Relaxed structures: Fd-3m C(100) on P-42m AgIn5Se8(001)

10 cells of C(100) on 2 of AgIn5Se8(001), with [01-3] along [010]; the film is strained by +3.2% and +3.2% in the plane and −0.7% along its normal. The learned potential PET-MAD placed the film on the substrate, for up to three pairs of terminations. DFT then relaxed up to 6 Å on each side of the interface, with the rest of the substrate held and the rest of the film rigid, and the same atoms of each slab alone.

The strained slab of Fd-3m C(100) alone (C160H20), relaxed in r2SCAN+rVV10:
180
Lattice="0 5.8092 0 -11.6184 0 0 0 0 28" pbc="T T F"
C -6.44 4.798 6.91
C -0.633 4.797 6.911
C -9.544 0.31 7.089
C -3.735 0.308 7.084
C -8.301 0.913 7.077
C -2.493 0.912 7.072
C -10.698 2.683 7.088
C -4.888 2.68 7.085
C -9.454 3.291 7.08
C -3.644 3.289 7.076
C -10.559 1.281 7.741
C -4.748 1.278 7.739
C -8.438 2.316 7.735
C -2.631 2.313 7.733
C -5.995 3.609 7.68
C -0.189 3.61 7.683
C -9.496 4.707 7.743
C -3.689 4.706 7.738
C -7.234 5.768 7.698
C -1.427 5.769 7.697
C -5.992 0.66 8.563
C -0.184 0.657 8.562
C -7.185 2.931 8.553
C -1.38 2.929 8.554
C -10.675 4.226 8.684
C -4.865 4.227 8.683
C -8.313 5.181 8.689
C -2.507 5.18 8.685
C -9.497 1.797 8.777
C -3.688 1.795 8.777
C -6.602 1.794 9.465
C -0.792 1.792 9.464
C -7.745 4.075 9.533
C -1.938 4.076 9.53
C -11.257 5.323 9.53
C -5.446 5.324 9.529
C -8.915 0.606 9.583
C -3.104 0.603 9.583
C -10.088 2.983 9.581
C -4.278 2.982 9.579
C -10.083 0.056 10.439
C -4.274 0.056 10.439
C -7.75 1.202 10.415
C -1.94 1.202 10.415
C -11.254 2.385 10.413
C -5.443 2.385 10.413
C -8.917 3.534 10.438
C -3.108 3.534 10.438
C -6.595 4.699 10.416
C -0.788 4.697 10.416
C -7.177 0.051 11.307
C -1.368 0.051 11.307
C -10.663 1.213 11.307
C -4.854 1.213 11.307
C -8.339 2.375 11.307
C -2.53 2.375 11.307
C -6.015 3.537 11.307
C -0.206 3.537 11.307
C -9.501 4.699 11.307
C -3.692 4.699 11.307
C -6.015 0.632 12.191
C -0.206 0.632 12.191
C -9.501 1.794 12.191
C -3.692 1.794 12.191
C -7.177 2.956 12.191
C -1.368 2.956 12.191
C -10.663 4.118 12.191
C -4.854 4.118 12.191
C -8.339 5.28 12.191
C -2.53 5.28 12.191
C -8.92 0.632 13.074
C -3.111 0.632 13.074
C -6.596 1.794 13.074
C -0.787 1.794 13.074
C -10.082 2.956 13.074
C -4.273 2.956 13.074
C -7.758 4.118 13.074
C -1.949 4.118 13.074
C -11.244 5.28 13.074
C -5.434 5.28 13.074
C -10.082 0.051 13.957
C -4.273 0.051 13.957
C -7.758 1.213 13.957
C -1.949 1.213 13.957
C -11.244 2.375 13.957
C -5.434 2.375 13.957
C -8.92 3.537 13.957
C -3.111 3.537 13.957
C -6.596 4.699 13.957
C -0.787 4.699 13.957
C -7.177 0.051 14.84
C -1.368 0.051 14.84
C -10.663 1.213 14.84
C -4.854 1.213 14.84
C -8.339 2.375 14.84
C -2.53 2.375 14.84
C -6.015 3.537 14.84
C -0.206 3.537 14.84
C -9.501 4.699 14.84
C -3.692 4.699 14.84
C -6.015 0.632 15.723
C -0.206 0.632 15.723
C -9.501 1.794 15.723
C -3.692 1.794 15.723
C -7.177 2.956 15.723
C -1.368 2.956 15.723
C -10.663 4.118 15.723
C -4.854 4.118 15.723
C -8.339 5.28 15.723
C -2.53 5.28 15.723
C -8.921 0.632 16.602
C -3.112 0.632 16.602
C -6.598 1.794 16.602
C -0.789 1.794 16.602
C -10.083 2.956 16.602
C -4.274 2.956 16.602
C -7.76 4.118 16.602
C -1.95 4.118 16.602
C -11.245 5.28 16.602
C -5.436 5.28 16.602
C -10.083 0.051 17.483
C -4.274 0.051 17.483
C -7.759 1.213 17.483
C -1.95 1.213 17.483
C -11.245 2.375 17.483
C -5.436 2.375 17.483
C -8.921 3.537 17.483
C -3.112 3.537 17.483
C -6.597 4.699 17.483
C -0.788 4.699 17.483
C -7.181 0.05 18.36
C -1.372 0.05 18.36
C -10.667 1.212 18.36
C -4.858 1.212 18.36
C -8.343 2.374 18.36
C -2.534 2.374 18.36
C -6.019 3.536 18.36
C -0.21 3.536 18.36
C -9.505 4.697 18.36
C -3.696 4.697 18.36
C -6.023 0.629 19.255
C -0.214 0.629 19.255
C -9.508 1.791 19.255
C -3.699 1.791 19.255
C -7.185 2.953 19.255
C -1.375 2.953 19.255
C -10.67 4.115 19.255
C -4.861 4.115 19.255
C -8.346 5.276 19.255
C -2.537 5.276 19.255
C -8.79 0.698 20.083
C -2.981 0.698 20.083
C -6.466 1.859 20.083
C -0.657 1.859 20.083
C -9.952 3.021 20.083
C -4.143 3.021 20.083
C -7.628 4.183 20.083
C -1.819 4.183 20.083
C -11.114 5.345 20.083
C -5.304 5.345 20.083
H -7.888 1.14 20.353
H -2.079 1.14 20.353
H -11.373 2.302 20.353
H -5.564 2.302 20.353
H -9.05 3.463 20.353
H -3.241 3.463 20.353
H -6.726 4.625 20.353
H -0.917 4.625 20.353
H -10.212 5.787 20.353
H -4.402 5.787 20.353
H -9.18 0.506 21.082
H -3.371 0.506 21.082
H -6.856 1.668 21.082
H -1.047 1.668 21.082
H -10.342 2.83 21.082
H -4.533 2.83 21.082
H -8.018 3.992 21.082
H -2.209 3.992 21.082
H -11.504 5.153 21.082
H -5.694 5.153 21.082
